Relaxed structures: PtSi on Si(110), with segregated In

The contact is strained to fit the semiconductor's face, in one or more orientations, and the learned potential PET-MAD chose the terminations. DFT then relaxed each cell, with the semiconductor's middle held.

A periodic cell with two interfaces (In2Pt20Si66), relaxed in r2SCAN:
88
Lattice="3.8464 5.4397 0 -3.8464 5.4397 0 1.8064 0.0002 38.5564" pbc="T T T"
Si -1.923 2.72 0
Si 1.923 2.72 0
Si 0 4.08 0
Si 0 9.519 0
Si 0 5.44 1.923
Si 3.846 5.44 1.923
Si -1.923 6.8 1.923
Si 1.923 6.8 1.923
Si 1.923 2.72 3.846
Si 0 4.08 3.846
Si 1.923 8.159 3.846
Si 0 9.519 3.846
Si 0.004 5.444 5.748
Si 3.851 5.441 5.77
Si -1.918 6.807 5.787
Si 1.927 6.807 5.785
Si 0.011 4.061 7.638
Si 1.941 2.714 7.737
Si 1.928 8.155 7.732
Si 0.012 9.527 7.691
Si 0.019 5.441 9.52
Si 3.863 5.45 9.604
Si -1.897 6.794 9.678
Si 1.934 6.798 9.671
Si 0.023 3.923 11.29
Si 0.027 9.513 11.496
Si 1.965 2.668 11.693
Si 1.927 8.104 11.69
In -0.008 5.625 13.216
Si 3.864 5.438 13.437
Pt 1.715 1.786 13.985
Pt 2.098 7.222 13.976
Pt -1.987 4.499 14.884
Pt 2.118 4.502 14.873
Si 0.014 3.005 15.2
Si 0.041 8.251 15.15
Si -2.146 6.37 16.321
Si 1.772 6.354 16.303
Pt 0.146 4.512 17.079
Pt 3.981 4.501 17.133
Pt -0.276 1.778 17.637
Pt -0.273 7.232 17.565
Si 1.989 3.605 18.265
Si 2.009 9.043 18.263
Si 0.013 5.544 19.313
Si 3.873 5.516 19.335
Pt 1.701 1.843 19.873
Pt 1.676 7.285 19.893
Pt -1.773 4.562 20.603
Pt 2.086 4.566 20.612
Si -0.092 2.803 21.15
Si -0.104 8.256 21.189
Si -2.067 6.316 22.229
Si 1.743 6.334 22.224
Pt 0.186 4.501 22.848
Pt 4.041 4.515 22.93
Pt 3.625 7.221 23.344
Pt -0.239 7.237 23.424
Si 1.983 3.635 24.186
Si 2.063 9.091 24.169
Si 3.718 5.534 25.337
Si -0.106 5.732 25.299
Pt 1.637 1.783 25.622
Pt 1.901 7.219 25.603
Pt -1.803 4.505 26.507
Pt 1.658 4.504 26.507
Si -0.112 2.718 27.053
In -0.08 8.343 27.267
Si -2.065 5.381 28.796
Si 1.819 5.381 28.796
Si 3.719 6.788 28.991
Si -0.124 6.639 29.19
Si 1.809 4.073 30.814
Si 1.793 9.51 30.813
Si -0.121 2.726 30.881
Si -0.123 8.156 30.958
Si -2.05 5.425 32.755
Si 1.811 5.425 32.756
Si -0.12 6.769 32.833
Si 3.727 6.8 32.794
Si -0.117 2.72 34.71
Si 1.806 4.08 34.71
Si -0.117 8.16 34.71
Si 1.806 9.52 34.71
Si -2.04 5.44 36.633
Si 1.806 5.44 36.633
Si -0.117 6.8 36.633
Si 3.73 6.8 36.633

A periodic cell with two interfaces (In4Pt50Si186), relaxed in r2SCAN:
240
Lattice="3.8464 5.4397 0 -11.5393 10.8794 0 3.6775 -4.5464 41.7474" pbc="T T T"
Si -1.923 2.72 0
Si 1.923 2.72 0
Si -3.846 4.08 0
Si 0 4.08 0
Si -5.77 8.159 0
Si -1.923 8.159 0
Si -7.693 9.519 0
Si -3.846 9.519 0
Si -5.77 13.599 0
Si -7.693 14.959 0
Si 0 0 1.923
Si -3.846 5.44 1.923
Si 0 5.44 1.923
Si -5.77 6.8 1.923
Si -1.923 6.8 1.923
Si 1.923 6.8 1.923
Si -7.693 10.879 1.923
Si -3.846 10.879 1.923
Si -9.616 12.239 1.923
Si -5.77 12.239 1.923
Si -1.923 2.72 3.846
Si 1.923 2.72 3.846
Si -3.846 4.08 3.846
Si 0 4.08 3.846
Si -5.77 8.159 3.846
Si -1.923 8.159 3.846
Si -7.693 9.519 3.846
Si -3.846 9.519 3.846
Si -5.77 13.599 3.846
Si -7.693 14.959 3.846
Si 1.913 6.763 5.719
Si -7.687 10.909 5.731
Si -0.001 -0.027 5.781
Si 1.909 1.362 5.78
Si -3.858 5.432 5.769
Si -0.023 5.422 5.788
Si -5.762 6.816 5.778
Si -1.938 6.801 5.789
Si -3.833 10.881 5.791
Si -5.749 12.255 5.799
Si -1.95 2.671 7.609
Si -7.672 9.575 7.634
Si 1.889 2.7 7.727
Si -3.865 4.046 7.675
Si -0.041 4.046 7.717
Si 3.847 4.03 7.7
Si -1.946 8.135 7.747
Si -5.754 8.208 7.686
Si -5.725 13.616 7.749
Si -3.825 9.562 7.758
Si 1.891 6.659 9.429
Si -7.654 11.012 9.474
Si -0.013 -0.087 9.626
Si -3.879 5.432 9.572
Si -5.733 6.848 9.6
Si 1.875 1.336 9.659
Si -0.056 5.368 9.676
Si -1.954 6.748 9.679
Si -3.798 10.933 9.711
Si -5.706 12.321 9.746
Si -1.983 2.643 11.206
Si -3.92 3.921 11.346
Si -7.64 9.611 11.272
Si -5.684 8.314 11.432
Si 1.842 2.619 11.645
Si -0.089 3.957 11.618
Si 3.769 4.015 11.58
Si -1.982 8.029 11.661
Si -3.725 9.634 11.691
Si -5.682 13.731 11.734
In 1.395 6.555 13.183
In -7.189 11.017 13.311
Si 0.033 -0.352 13.64
Si -3.84 4.43 13.586
Si 1.486 1.42 13.692
Si -5.611 7.638 13.651
Si -0.215 4.149 14.022
Si -1.87 7.277 14.016
Si -3.568 10.331 14.04
Si -8.999 8.128 14.165
Pt -0.655 2.05 15.031
Pt -2.178 5.15 15.028
Pt -5.257 5.71 15.008
Pt -3.837 8.216 15.136
Pt 1.897 4.817 15.234
Pt 0.216 8.042 15.171
Pt -6.825 8.94 15.222
Pt -5.367 11.445 15.208
Pt 3.221 1.346 15.371
Pt 4.639 3.77 15.385
Si 1.399 2.641 16.113
Si -0.098 5.89 16.201
Si -7.185 6.818 16.192
Si -1.765 9.053 16.163
Si -8.749 10.106 16.224
Si -2.037 3.09 16.948
Si -3.682 6.314 16.964
Si -5.25 9.547 17.03
Si 3.345 5.249 17.101
Si -6.701 12.786 17.108
Pt -0.091 1.976 17.93
Pt -1.686 5.236 17.91
Pt -5.81 5.572 17.978
Pt -0.412 7.796 18.036
Pt -3.252 8.467 17.956
Pt -4.751 11.659 18.041
Pt 1.394 -1.362 18.125
Pt 2.673 1.253 18.136
Pt 1.13 4.56 18.06
Pt -7.365 8.828 18.071
Si -3.834 4.494 19
Si 1.58 6.703 18.985
Si -5.388 7.676 19.019
Si 3.057 3.396 19.088
Si -6.926 10.957 19.067
Si -0.371 3.945 19.83
Si -1.894 7.147 19.822
Si 1.138 0.676 19.879
Si -8.843 8.245 19.901
Si -3.404 10.4 19.858
Pt -0.821 1.814 20.82
Pt -2.324 5.012 20.826
Pt -3.854 8.247 20.799
Pt -5.403 11.538 20.837
Pt 3.343 1.374 20.912
Pt 4.563 3.98 20.876
Pt 1.775 4.669 20.94
Pt 0.238 7.895 20.906
Pt -6.642 8.94 20.878
Pt -5.114 5.675 20.958
Si 2.924 -0.762 21.863
Si 1.339 2.524 21.878
Si -0.207 5.767 21.914
Si -7.061 6.814 21.881
Si -1.729 8.978 21.898
Si 4.849 1.981 22.681
Si -2.115 3.029 22.725
Si 3.302 5.234 22.719
Si -5.14 9.539 22.667
Si -3.659 6.258 22.77
Pt -7.313 8.853 23.648
Pt -4.751 11.689 23.622
Pt 1.432 -1.335 23.68
Pt 2.667 1.282 23.671
Pt -0.144 1.914 23.716
Pt -1.686 5.148 23.745
Pt -3.223 8.403 23.71
Pt 1.142 4.471 23.755
Pt -5.829 5.526 23.84
Pt -0.422 7.703 23.795
Si -6.902 11.027 24.635
Si 3.14 3.392 24.732
Si 1.555 6.63 24.73
Si -5.41 7.699 24.694
Si -3.852 4.39 24.754
Si -2.004 7.08 25.528
Si -8.735 8.298 25.532
Si 1.265 0.743 25.567
Si -0.332 3.918 25.617
Si -3.522 10.23 25.626
Pt 3.399 1.432 26.414
Pt -6.725 9.179 26.39
Pt -5.262 11.614 26.392
Pt 0.879 -1.4 26.505
Pt 1.727 4.776 26.509
Pt -0.774 1.793 26.573
Pt -2.352 4.963 26.653
Pt -5.263 5.359 26.662
Pt 0.04 7.841 26.712
Pt -4.042 8.074 26.691
Si 3.049 -0.597 27.579
Si -0.201 5.701 27.709
Si -1.925 8.755 27.766
Si -0.385 -0.077 28.04
In 1.508 2.517 27.991
Si -3.47 11.58 28.015
Si -2.068 3.054 28.119
Si -3.721 6.2 28.234
Si -5.966 7.995 28.242
In 5.086 1.971 28.421
Si 3.554 -0.626 30.018
Si -0.131 5.074 30.103
Si -1.985 9.154 30.139
Si -3.914 10.488 30.107
Si -5.879 9.15 30.228
Si 1.649 3.557 30.325
Si -2.033 3.725 30.332
Si 3.612 4.84 30.314
Si -3.941 5.111 30.322
Si 1.673 -1.974 30.44
Si 3.6 0.789 32.023
Si -0.156 6.377 32.069
Si -5.925 7.77 32.134
Si -2.03 7.771 32.072
Si -3.97 11.791 32.082
Si -0.201 0.864 32.151
Si 1.718 2.192 32.193
Si -2.08 2.262 32.158
Si -3.975 6.46 32.193
Si 5.548 2.103 32.268
Si 3.638 -0.507 34.008
Si -0.156 4.994 34.006
Si -2.055 9.092 34.024
Si -3.985 10.435 34.02
Si 1.725 -1.887 34.106
Si -0.186 -0.505 34.066
Si -2.083 3.641 34.06
Si 1.733 3.587 34.078
Si -3.988 5.029 34.064
Si -5.93 9.088 34.061
Si -0.179 0.883 35.975
Si 3.661 0.87 35.951
Si 1.745 2.241 35.995
Si 5.594 2.223 36.014
Si -2.089 2.263 35.974
Si -0.164 6.334 35.959
Si -4 6.357 35.994
Si -5.931 7.71 35.974
Si -2.072 7.717 35.955
Si -4.001 11.772 35.967
Si 1.754 -1.827 37.901
Si -0.169 -0.467 37.901
Si 3.677 -0.467 37.901
Si -2.092 3.613 37.901
Si 1.754 3.613 37.901
Si -4.015 4.973 37.901
Si -0.169 4.973 37.901
Si -5.939 9.053 37.901
Si -2.092 9.053 37.901
Si -4.015 10.413 37.901
Si -0.169 0.893 39.824
Si 3.677 0.893 39.824
Si -2.092 2.253 39.824
Si 1.754 2.253 39.824
Si 5.601 2.253 39.824
Si -4.015 6.333 39.824
Si -0.169 6.333 39.824
Si -5.939 7.693 39.824
Si -2.092 7.693 39.824
Si -4.015 11.773 39.824

A periodic cell with two interfaces (In4Pt50Si188), relaxed in r2SCAN:
242
Lattice="3.8464 5.4397 0 -11.5393 10.8794 0 -4.6088 7.0632 42.4978" pbc="T T T"
Si -1.923 2.72 0
Si 1.923 2.72 0
Si -3.846 4.08 0
Si 0 4.08 0
Si -5.77 8.159 0
Si -1.923 8.159 0
Si -7.693 9.519 0
Si -3.846 9.519 0
Si -5.77 13.599 0
Si -7.693 14.959 0
Si -3.846 5.44 1.923
Si 0 5.44 1.923
Si -5.77 6.8 1.923
Si -1.923 6.8 1.923
Si 1.923 6.8 1.923
Si -7.693 10.879 1.923
Si -3.846 10.879 1.923
Si -9.616 12.239 1.923
Si -5.77 12.239 1.923
Si -7.693 16.319 1.923
Si -1.923 2.72 3.846
Si -3.846 4.08 3.846
Si 0 4.08 3.846
Si -5.77 8.159 3.846
Si -1.923 8.159 3.846
Si -7.693 9.519 3.846
Si -3.846 9.519 3.846
Si -9.616 13.599 3.846
Si -5.77 13.599 3.846
Si -7.693 14.959 3.846
Si 0.025 5.488 5.726
Si -5.786 6.748 5.743
Si -7.7 10.873 5.745
Si -3.835 5.428 5.792
Si -1.919 6.816 5.785
Si 1.958 6.836 5.798
Si -3.878 10.842 5.789
Si -5.779 12.231 5.776
Si -9.609 12.255 5.772
Si -7.677 16.32 5.791
Si 0.052 4.184 7.648
Si -7.688 9.453 7.612
Si -1.847 2.792 7.724
Si -5.808 8.03 7.689
Si -1.923 8.198 7.703
Si -3.916 9.437 7.697
Si 0.031 9.516 7.735
Si -5.781 13.567 7.726
Si -9.599 13.656 7.669
Si -7.665 14.994 7.754
Si -7.736 10.885 9.448
Si 0.084 5.67 9.465
Si -5.848 6.561 9.562
Si -1.927 6.867 9.629
Si -5.757 12.149 9.643
Si -9.59 12.307 9.58
Si -3.786 5.416 9.676
Si 2.033 6.958 9.701
Si -3.929 10.636 9.705
Si -7.656 16.386 9.686
Si -7.86 9.321 11.171
Si 0.234 4.283 11.264
Si -9.471 13.767 11.428
Si -6.032 7.862 11.452
Si -1.567 2.901 11.627
Si -5.958 13.541 11.624
Si -4.126 9.234 11.681
Si -7.625 15.163 11.706
Si -3.159 4.579 11.816
Si -2.404 7.678 11.794
In -6.571 10.897 12.729
Si -0.891 8.874 13.055
Si -0.086 5.225 13.396
Si -8.914 9.734 13.542
Si -2.835 12.175 13.476
Si -10.137 12.924 13.483
Pt -2.383 6.034 13.669
Pt -4.234 10.262 13.887
Pt -7.329 16.162 13.934
Pt -5.617 12.915 14.131
Pt -12.543 13.636 14.053
Pt 0.109 7.345 14.683
Pt -1.417 10.562 14.666
In -4.249 7.703 14.852
Pt -6.917 8.684 14.87
Pt -8.415 11.716 14.875
Pt -10.01 14.927 14.865
Si -2.787 4.187 15.177
Si -7.513 14.078 15.25
Si -9.088 17.18 15.35
Si -5.818 10.883 15.571
Si -1.718 6.768 16.101
Si -3.181 10.16 16.226
Si -10.225 11.133 16.337
Si -11.785 14.316 16.317
Si -4.716 13.341 16.424
Pt -0.555 9.038 16.985
Pt -5.918 6.879 17.054
Pt -9.021 13.35 17.102
Pt -10.7 16.613 17.074
Pt -7.468 10.127 17.198
Pt -3.249 8.11 17.549
Pt -1.858 4.811 17.553
Pt -6.395 14.578 17.637
Pt -11.881 12.342 17.666
Pt -4.786 11.336 17.764
Si -4.262 5.672 18.233
Si 1.004 7.794 18.296
Si -9.043 15.393 18.333
Si -5.731 8.903 18.35
Si -7.41 12.181 18.42
Si -1.607 8.685 19.229
Si -3.023 11.963 19.304
Si -10.154 12.985 19.271
Si -11.745 16.272 19.275
Si -8.54 9.746 19.366
Pt -2.663 6.383 19.898
Pt -12.765 13.978 19.917
Pt -7.39 16.128 19.919
Pt -4.09 9.631 19.983
Pt -5.743 12.925 19.974
Pt -0.01 7.415 20.622
Pt -6.793 8.527 20.645
Pt -1.42 10.679 20.634
Pt -8.517 11.822 20.646
Pt -10.079 15.023 20.599
Si -2.863 4.339 21.263
Si -4.27 7.61 21.329
Si -5.711 10.883 21.291
Si -7.453 14.096 21.256
Si -9.023 17.358 21.254
Si -1.663 6.744 22.235
Si -10.186 11.085 22.175
Si -4.615 13.267 22.245
Si -11.749 14.341 22.21
Si -3.049 10.035 22.316
Pt -7.457 10.238 22.829
Pt -10.691 16.663 22.889
Pt -0.644 9.114 22.998
Pt -2.034 12.421 23.013
Pt -9.157 13.469 22.959
Pt -6.36 14.491 23.404
Pt -4.707 11.227 23.517
Pt -13.388 15.587 23.48
Pt -7.942 17.744 23.46
Pt -3.216 7.976 23.577
Si -7.433 12.248 24.151
Si -5.84 9.058 24.33
Si -9.075 15.469 24.253
Si -10.589 18.645 24.25
Si -0.517 11.095 24.454
Si -8.509 9.792 24.999
Si -11.769 16.103 25.214
Si -10.217 12.995 25.317
Si -1.596 8.543 25.385
In -3.069 12.057 25.716
Pt -5.757 13.02 25.687
Pt -12.694 13.869 25.707
Pt -7.27 16.091 25.692
Pt -2.566 6.278 25.89
Pt -4.084 9.475 25.904
Pt -8.316 11.828 26.442
Pt -11.366 17.985 26.516
Pt -10.014 15.08 26.639
Pt -6.905 9.174 26.674
Pt -1.2 10.392 26.89
Si -7.748 14.085 27.019
Si -5.505 11.084 27.087
Si -8.973 17.291 27.09
Si -10.446 20.477 27.18
Si -3.564 7.789 27.519
In -5.399 15.238 27.837
Si -1.984 8.946 28.749
Si -1.231 12.032 28.778
Si -8.636 12.451 28.947
Si -2.959 13.583 28.883
Si -10.3 14.077 28.868
Si -11.935 18.142 28.941
Si -4.864 12.21 29.113
Si -8.303 18.127 29.147
Si -10.136 19.527 29.31
Si -6.691 13.671 29.399
Si -6.607 9.545 30.861
Si -2.616 9.775 30.891
Si -8.436 11.058 30.926
Si -0.754 11.221 30.943
Si -10.328 15.302 30.886
Si -12.177 16.757 30.869
Si -4.682 10.913 31.005
Si -8.419 16.664 30.993
Si -6.569 15.235 31.124
Si -14.126 15.468 31.113
Si -2.648 8.43 32.828
Si -8.46 12.477 32.842
Si -10.339 13.909 32.817
Si -12.215 18.03 32.845
Si -4.603 7.112 32.866
Si -6.6 8.345 32.871
Si -4.646 12.377 32.882
Si -8.425 18.01 32.907
Si -10.313 19.418 32.928
Si -6.523 13.804 32.965
Si -6.569 9.74 34.785
Si -2.666 9.778 34.771
Si -8.464 11.134 34.791
Si -4.627 11.082 34.822
Si -0.753 11.167 34.783
Si -10.35 15.242 34.773
Si -6.535 15.209 34.845
Si -12.256 16.632 34.769
Si -8.433 16.61 34.808
Si -10.344 20.724 34.85
Si -4.606 7.069 36.72
Si -2.671 8.429 36.712
Si -8.459 12.498 36.72
Si -4.615 12.477 36.724
Si -6.53 13.848 36.75
Si -10.367 13.881 36.71
Si -2.698 13.851 36.727
Si -12.279 17.953 36.721
Si -8.443 17.955 36.736
Si -10.361 19.322 36.737
Si -6.532 9.783 38.651
Si -2.686 9.783 38.651
Si -8.455 11.143 38.651
Si -4.609 11.143 38.651
Si -10.378 15.223 38.651
Si -6.532 15.223 38.651
Si -12.302 16.583 38.651
Si -8.455 16.583 38.651
Si -10.378 20.662 38.651
Si -12.302 22.022 38.651
Si -4.609 7.063 40.575
Si -8.455 12.503 40.575
Si -4.609 12.503 40.575
Si -10.378 13.863 40.575
Si -6.532 13.863 40.575
Si -2.686 13.863 40.575
Si -12.302 17.943 40.575
Si -8.455 17.943 40.575
Si -14.225 19.302 40.575
Si -10.378 19.302 40.575

A periodic cell with two interfaces (In2Pt28Si108), relaxed in r2SCAN:
138
Lattice="0 5.4397 0 -11.5393 0 0 -2.8345 -1.0319 40.2072" pbc="T T T"
Si -9.616 2.72 0
Si -5.77 2.72 0
Si -1.923 2.72 0
Si -7.693 4.08 0
Si -3.846 4.08 0
Si 0 4.08 0
Si -11.539 0 1.923
Si -7.693 0 1.923
Si -3.846 0 1.923
Si -9.616 1.36 1.923
Si -5.77 1.36 1.923
Si -1.923 1.36 1.923
Si -9.616 2.72 3.846
Si -5.77 2.72 3.846
Si -1.923 2.72 3.846
Si -11.539 4.08 3.846
Si -7.693 4.08 3.846
Si -3.846 4.08 3.846
Si -11.538 0.004 5.767
Si -7.695 -0.005 5.793
Si -3.858 0.001 5.773
Si -9.608 1.362 5.771
Si -5.782 1.364 5.767
Si -1.93 1.36 5.775
Si -9.595 2.722 7.693
Si -5.798 2.723 7.689
Si -1.93 2.736 7.693
Si -11.527 4.066 7.676
Si -3.866 4.077 7.698
Si -7.699 4.107 7.76
Si -11.526 0.024 9.552
Si -3.855 0.037 9.594
Si -1.91 1.333 9.582
Si -9.63 1.374 9.618
Si -5.791 1.357 9.601
Si -7.718 -0.007 9.756
Si -1.836 2.765 11.409
Si -9.737 2.721 11.532
Si -5.721 2.738 11.486
Si -3.786 4.08 11.458
Si -11.558 4.23 11.525
Si -7.736 3.977 11.695
Si -10.511 1.683 13.527
Pt -12.106 -0.115 13.64
In -5.435 1.327 13.603
Si -2.879 4.463 13.62
Pt -1.314 2.574 13.794
Si -7.81 4.311 14.072
Si -7.472 0.986 15.331
Pt -9.146 2.712 15.341
Pt -3.696 2.748 15.324
Si -11.386 3.702 15.271
Si -1.872 0.919 15.429
Si -5.889 3.851 15.427
Pt -9.789 0.009 15.501
Pt -4.08 0.004 15.578
Pt -1.205 2.743 17.033
Si -10.466 1.76 17.189
Si -4.76 1.79 17.221
Pt -7.036 2.714 17.299
Pt -12.076 0.021 17.426
Pt -6.345 -0.004 17.379
Si -8.657 4.499 17.379
Si -2.841 4.48 17.356
Pt -3.457 2.684 18.994
Si -11.539 3.634 19.017
Pt -9.272 2.68 19.059
Si -5.734 3.665 19.119
Si -7.608 0.93 19.225
Si -1.827 0.927 19.203
Pt -9.891 -0.045 19.332
Pt -4.11 -0.034 19.339
Pt -12.774 2.73 20.831
Pt -7.008 2.732 20.913
Si -10.506 1.761 20.994
Si -4.709 1.779 20.962
Si -8.626 4.481 21.123
Si -2.861 4.488 21.142
Pt -12.143 0.007 21.173
Pt -6.333 0.013 21.167
Pt -3.447 2.693 22.749
Pt -9.244 2.687 22.805
Si -11.544 3.634 22.81
Si -5.724 3.664 22.867
Pt -9.909 -0.029 22.981
Si -7.633 0.9 22.969
Si -1.807 0.958 23.021
Pt -4.095 -0.02 23.087
Pt -6.989 2.668 24.609
Pt -12.714 2.718 24.668
Si -4.782 1.694 24.788
Si -8.787 4.219 24.824
Pt -6.48 -0.07 24.861
Pt -12.056 0.006 24.922
Si -10.406 1.768 24.856
Si -2.779 4.543 24.909
Si -10.738 3.867 26.22
Pt -3.499 2.886 26.395
In -8.372 1.048 26.456
Si -5.784 3.789 26.614
Pt -4.151 0.167 26.691
Si -13.384 1.05 26.658
Si -10.585 3.071 28.524
Si -4.691 1.511 28.659
Si -12.499 1.703 28.738
Si -6.563 2.968 28.695
Si -8.599 1.806 28.819
Si -2.891 3.01 28.8
Si -10.535 4.401 30.506
Si -12.432 0.317 30.614
Si -8.592 0.29 30.589
Si -6.638 4.397 30.572
Si -2.825 4.434 30.621
Si -4.737 0.302 30.653
Si -12.431 1.686 32.519
Si -8.599 1.656 32.514
Si -4.755 1.708 32.526
Si -10.508 3.038 32.459
Si -6.692 3.041 32.504
Si -2.815 3.042 32.518
Si -12.437 0.325 34.439
Si -8.606 0.322 34.446
Si -4.756 0.327 34.436
Si -10.52 4.393 34.412
Si -6.683 4.406 34.431
Si -2.826 4.41 34.437
Si -12.451 1.688 36.361
Si -8.604 1.688 36.361
Si -4.758 1.688 36.361
Si -10.527 3.048 36.361
Si -6.681 3.048 36.361
Si -2.835 3.048 36.361
Si -12.451 0.328 38.284
Si -8.604 0.328 38.284
Si -4.758 0.328 38.284
Si -10.527 4.408 38.284
Si -6.681 4.408 38.284
Si -2.835 4.408 38.284
